Relaxed structures from a DFT study of P on O's site in InGaZnO4 (P2/m); Ga and Zn ordered in rows

They can include metastable forms, forms that only their symmetry keeps from distorting, and reference structures, such as a clean host or a free molecule. Many lattices were held, and may come from another functional. Learned potentials proposed many of the starting structures, and made any amorphous part.

A supercell with the defect (12 Ga, 12 In, 47 O, 1 P and 12 Zn atoms, charge -1), relaxed in HSE06:
84
Lattice="1.6403 4.7527 -8.5799 1.5974 -6.6892 -8.6074 -9.9304 5.6838 -0.0275" pbc="T T T"
Ga -1.745 0.901 -17.176
O -0.127 -0.065 -16.96
O -5.013 2.808 -16.861
O -1.766 0.877 -15.041
O -6.656 3.813 -14.988
Ga -5.045 2.814 -14.761
Zn -0.056 -0.017 -14.648
O -3.368 -0.136 -12.862
O -5.131 2.85 -12.864
O -6.695 5.661 -12.779
O -0.008 -0.018 -12.653
O -1.587 2.883 -12.726
O 1.617 -2.866 -12.625
In -5.089 0.866 -11.8
In -3.355 3.836 -11.767
In -0.044 -1.947 -11.653
In -1.652 0.893 -11.732
In 1.629 0.928 -11.626
In -6.67 3.756 -11.628
O -1.694 -1.078 -10.654
O -5.072 4.788 -10.661
O -0.093 -3.852 -10.645
O -6.678 7.558 -10.627
O -5.076 -1.08 -10.524
O 1.604 -0.967 -10.505
O -6.766 1.845 -10.543
O 0.049 1.893 -10.505
O -1.641 4.809 -10.526
P -3.413 1.854 -10.429
Zn -0.066 -3.819 -8.67
Zn -1.692 -0.963 -8.692
Zn -4.981 4.701 -8.695
Zn -6.647 7.563 -8.655
Ga -5.056 -1.016 -8.612
Ga 1.607 -0.988 -8.569
Ga -6.712 1.844 -8.629
Ga -0.026 1.882 -8.588
Ga -1.685 4.751 -8.611
O -3.42 -1.96 -8.385
O -6.711 3.72 -8.416
O -0.105 3.756 -8.368
O 0.007 -1.898 -8.275
O -8.31 0.946 -8.292
O 1.574 0.895 -8.342
Zn -3.344 1.872 -8.26
O -4.938 6.655 -8.271
O -5.19 0.818 -8.238
O -1.546 0.916 -8.139
O -3.266 3.913 -8.143
O -8.339 4.685 -6.45
O -5.058 -1.057 -6.399
O -6.75 1.864 -6.384
O -0.02 1.903 -6.351
O 0.004 -3.779 -6.311
O -1.593 -0.948 -6.298
O -3.261 1.914 -6.274
O -4.952 4.741 -6.334
O -1.681 4.746 -6.326
O -6.577 7.608 -6.319
Ga -4.964 6.623 -6.157
Zn -3.322 -1.928 -6.095
Ga -0.005 -1.911 -6.102
Ga -8.327 0.927 -6.135
Zn -5.062 0.893 -6.07
Ga -1.592 0.929 -6.082
Ga -3.299 3.852 -6.085
Zn -8.282 6.619 -6.08
Zn -6.644 3.778 -6.029
Zn 0.001 3.821 -5.994
O 0.004 -1.916 -4.163
O -1.66 0.949 -4.164
O -3.332 3.784 -4.168
O -4.969 0.976 -4.092
O -6.623 3.795 -4.05
O -8.303 6.606 -4.084
In -6.658 1.897 -3.076
In -3.323 1.909 -3.055
In -1.672 -0.969 -3.044
In -0.028 1.897 -3.03
In -8.307 4.711 -3.036
In -4.98 4.751 -3.031
O -0.041 -0.017 -2.019
O -4.978 2.836 -1.926
Zn -0.026 0.01 -0.032

A supercell with the defect (12 Ga, 12 In, 47 O, 1 P and 12 Zn atoms, charge -1), relaxed in PBEsol:
84
Lattice="1.6403 4.7527 -8.5799 1.5974 -6.6892 -8.6074 -9.9304 5.6838 -0.0275" pbc="T T T"
Ga -1.743 0.903 -17.171
O -0.118 -0.059 -16.952
O -5.019 2.804 -16.86
O -1.762 0.881 -15.048
O -6.665 3.805 -14.999
Ga -5.048 2.811 -14.767
Zn -0.059 -0.018 -14.656
O -3.364 -0.131 -12.865
O -5.121 2.85 -12.866
O -6.687 5.66 -12.786
O -0.006 -0.023 -12.671
O -1.592 2.881 -12.737
O 1.621 -2.869 -12.638
In -5.089 0.864 -11.802
In -3.353 3.836 -11.763
In -0.042 -1.947 -11.65
In -1.652 0.893 -11.732
In 1.629 0.928 -11.63
In -6.667 3.756 -11.624
O -0.092 -3.851 -10.629
O -1.692 -1.072 -10.639
O -5.067 4.788 -10.648
O -6.679 7.557 -10.616
O -5.076 -1.074 -10.519
O 1.603 -0.967 -10.502
O -6.758 1.843 -10.535
O 0.042 1.888 -10.501
O -1.646 4.804 -10.518
P -3.413 1.853 -10.415
Zn -0.066 -3.818 -8.661
Zn -1.692 -0.961 -8.683
Zn -4.981 4.702 -8.689
Zn -6.646 7.564 -8.652
Ga -5.051 -1.015 -8.601
Ga 1.609 -0.985 -8.564
Ga -6.709 1.849 -8.615
Ga -0.024 1.884 -8.578
Ga -1.682 4.751 -8.594
O -3.407 -1.954 -8.378
O -6.7 3.731 -8.409
O -0.092 3.761 -8.362
O -8.347 6.585 -8.361
O 0 -1.9 -8.266
O -8.315 0.943 -8.286
Zn -3.349 1.87 -8.255
O -4.945 6.651 -8.267
O -5.175 0.828 -8.228
O -1.559 0.916 -8.14
O -3.276 3.903 -8.143
O -8.333 4.688 -6.456
O -5.052 -1.056 -6.415
O -6.745 1.87 -6.4
O -0.017 1.907 -6.367
O -0.007 -3.785 -6.321
O -1.605 -0.952 -6.31
O -3.271 1.909 -6.271
O -4.962 4.734 -6.345
O -1.674 4.747 -6.349
O -6.588 7.603 -6.326
Ga -4.968 6.621 -6.164
Zn -3.323 -1.93 -6.1
Ga -0.009 -1.913 -6.11
Ga -8.33 0.925 -6.143
Zn -5.063 0.89 -6.072
Ga -1.596 0.927 -6.082
Ga -3.303 3.85 -6.087
Zn -8.284 6.618 -6.086
Zn -6.645 3.78 -6.035
Zn 0.001 3.82 -5.999
O 0.001 -1.915 -4.169
O -1.659 0.949 -4.164
O -3.328 3.79 -4.17
O -4.969 0.979 -4.106
O -6.622 3.799 -4.064
O -8.31 6.605 -4.1
In -6.658 1.898 -3.078
In -3.322 1.908 -3.051
In -1.674 -0.971 -3.039
In -0.026 1.898 -3.023
In -8.307 4.711 -3.036
In -4.979 4.754 -3.026
O -0.041 -0.017 -2.006
O -4.98 2.835 -1.923
Zn -0.025 0.011 -0.028

A supercell with the defect (12 Ga, 12 In, 47 O, 1 P and 12 Zn atoms, charge -1), relaxed in RPBE:
84
Lattice="1.6403 4.7527 -8.5799 1.5974 -6.6892 -8.6074 -9.9304 5.6838 -0.0275" pbc="T T T"
Ga -1.745 0.902 -17.175
O -0.12 -0.06 -16.956
O -5.016 2.803 -16.869
O -1.764 0.884 -15.045
O -6.661 3.806 -14.997
Ga -5.046 2.812 -14.765
Zn -0.061 -0.015 -14.66
O -3.36 -0.129 -12.865
O -5.118 2.853 -12.864
O -6.686 5.656 -12.787
O -0.006 -0.022 -12.676
O -1.593 2.879 -12.737
O 1.625 -2.869 -12.641
In -5.083 0.867 -11.803
In -3.353 3.827 -11.758
In -0.041 -1.946 -11.654
In -1.658 0.896 -11.73
In 1.627 0.927 -11.634
In -6.665 3.755 -11.618
O -0.091 -3.85 -10.626
O -1.69 -1.066 -10.639
O -5.062 4.787 -10.647
O -6.68 7.555 -10.617
O -5.078 -1.065 -10.523
O 1.602 -0.967 -10.501
O -6.752 1.838 -10.536
O 0.036 1.883 -10.502
O -1.653 4.799 -10.516
P -3.416 1.85 -10.41
Zn -0.07 -3.817 -8.659
Zn -1.698 -0.954 -8.684
Zn -4.977 4.694 -8.69
Zn -6.647 7.561 -8.653
Ga -5.05 -1.013 -8.606
Ga 1.608 -0.985 -8.566
Ga -6.706 1.85 -8.617
Ga -0.029 1.884 -8.579
Ga -1.683 4.747 -8.593
O -3.407 -1.953 -8.388
O -6.699 3.731 -8.412
O -0.09 3.762 -8.364
O -8.348 6.586 -8.365
O -0.004 -1.897 -8.271
O -8.314 0.945 -8.292
Zn -3.359 1.864 -8.255
O -4.945 6.646 -8.275
O -5.171 0.829 -8.233
O -1.566 0.922 -8.143
O -3.274 3.892 -8.146
O -8.333 4.687 -6.453
O -5.05 -1.055 -6.409
O -6.742 1.87 -6.393
O -0.019 1.907 -6.361
O -0.006 -3.785 -6.319
O -1.608 -0.95 -6.308
O -3.275 1.906 -6.25
O -4.96 4.733 -6.344
O -1.674 4.746 -6.345
O -6.586 7.603 -6.321
Ga -4.967 6.62 -6.164
Zn -3.321 -1.928 -6.103
Ga -0.011 -1.911 -6.11
Ga -8.328 0.925 -6.142
Zn -5.059 0.89 -6.065
Ga -1.598 0.93 -6.076
Ga -3.302 3.848 -6.081
Zn -8.282 6.619 -6.089
Zn -6.643 3.782 -6.038
Zn 0.005 3.822 -6.002
O -0.002 -1.915 -4.17
O -1.661 0.946 -4.159
O -3.329 3.793 -4.166
O -4.967 0.979 -4.102
O -6.62 3.804 -4.067
O -8.311 6.604 -4.104
In -6.657 1.898 -3.083
In -1.676 -0.974 -3.034
In -3.323 1.908 -3.048
In -0.025 1.897 -3.025
In -8.308 4.712 -3.039
In -4.979 4.758 -3.021
O -0.041 -0.018 -2.003
O -4.983 2.836 -1.923
Zn -0.023 0.012 -0.029

A supercell with the defect (12 Ga, 12 In, 47 O, 1 P and 12 Zn atoms, charge -1), relaxed in r2SCAN:
84
Lattice="1.6403 4.7527 -8.5799 1.5974 -6.6892 -8.6074 -9.9304 5.6838 -0.0275" pbc="T T T"
Ga -1.741 0.902 -17.171
O -0.122 -0.062 -16.955
O -5.016 2.804 -16.86
O -1.763 0.878 -15.044
O -6.661 3.808 -14.995
Ga -5.049 2.81 -14.768
Zn -0.056 -0.019 -14.656
O -3.365 -0.134 -12.868
O -5.129 2.852 -12.869
O -6.692 5.659 -12.786
O -0.005 -0.022 -12.667
O -1.587 2.882 -12.738
O 1.62 -2.867 -12.634
In -5.088 0.867 -11.801
In -3.354 3.835 -11.772
In -0.043 -1.947 -11.651
In -1.653 0.893 -11.737
In 1.629 0.927 -11.628
In -6.669 3.757 -11.622
O -5.067 4.789 -10.651
O -0.093 -3.852 -10.632
O -1.692 -1.073 -10.642
O -6.678 7.557 -10.619
O -5.078 -1.075 -10.518
O 1.603 -0.967 -10.497
O -6.762 1.842 -10.533
O 0.045 1.889 -10.5
O -1.645 4.808 -10.52
P -3.411 1.855 -10.419
Zn -0.067 -3.819 -8.663
Zn -1.693 -0.961 -8.684
Zn -4.981 4.701 -8.69
Zn -6.648 7.561 -8.653
Ga -5.054 -1.016 -8.603
Ga 1.609 -0.986 -8.561
Ga -6.71 1.847 -8.616
Ga -0.024 1.883 -8.579
Ga -1.682 4.751 -8.601
O -3.413 -1.956 -8.382
O -6.704 3.726 -8.412
O -0.099 3.758 -8.366
O -8.351 6.582 -8.363
O 0.002 -1.9 -8.269
O -8.314 0.944 -8.288
Zn -3.348 1.87 -8.262
O -4.942 6.653 -8.269
O -5.184 0.821 -8.227
O -1.552 0.916 -8.137
O -3.271 3.909 -8.141
O -8.336 4.685 -6.454
O -5.055 -1.058 -6.403
O -6.75 1.869 -6.391
O -0.017 1.906 -6.357
O -0.003 -3.783 -6.317
O -1.601 -0.951 -6.305
O -3.266 1.912 -6.276
O -4.958 4.737 -6.341
O -1.675 4.745 -6.337
O -6.582 7.604 -6.321
Ga -4.967 6.62 -6.166
Zn -3.321 -1.929 -6.102
Ga -0.009 -1.913 -6.108
Ga -8.332 0.924 -6.142
Zn -5.061 0.893 -6.073
Ga -1.595 0.928 -6.085
Ga -3.302 3.85 -6.091
Zn -8.281 6.617 -6.084
Zn -6.642 3.78 -6.035
Zn 0.002 3.821 -5.997
O 0.002 -1.915 -4.17
O -1.66 0.949 -4.168
O -3.33 3.788 -4.174
O -4.969 0.981 -4.105
O -6.621 3.799 -4.061
O -8.307 6.605 -4.096
In -6.657 1.898 -3.079
In -3.323 1.91 -3.054
In -1.673 -0.97 -3.038
In -0.026 1.897 -3.026
In -8.307 4.711 -3.037
In -4.979 4.754 -3.028
O -0.041 -0.017 -2.007
O -4.979 2.836 -1.92
Zn -0.026 0.01 -0.027
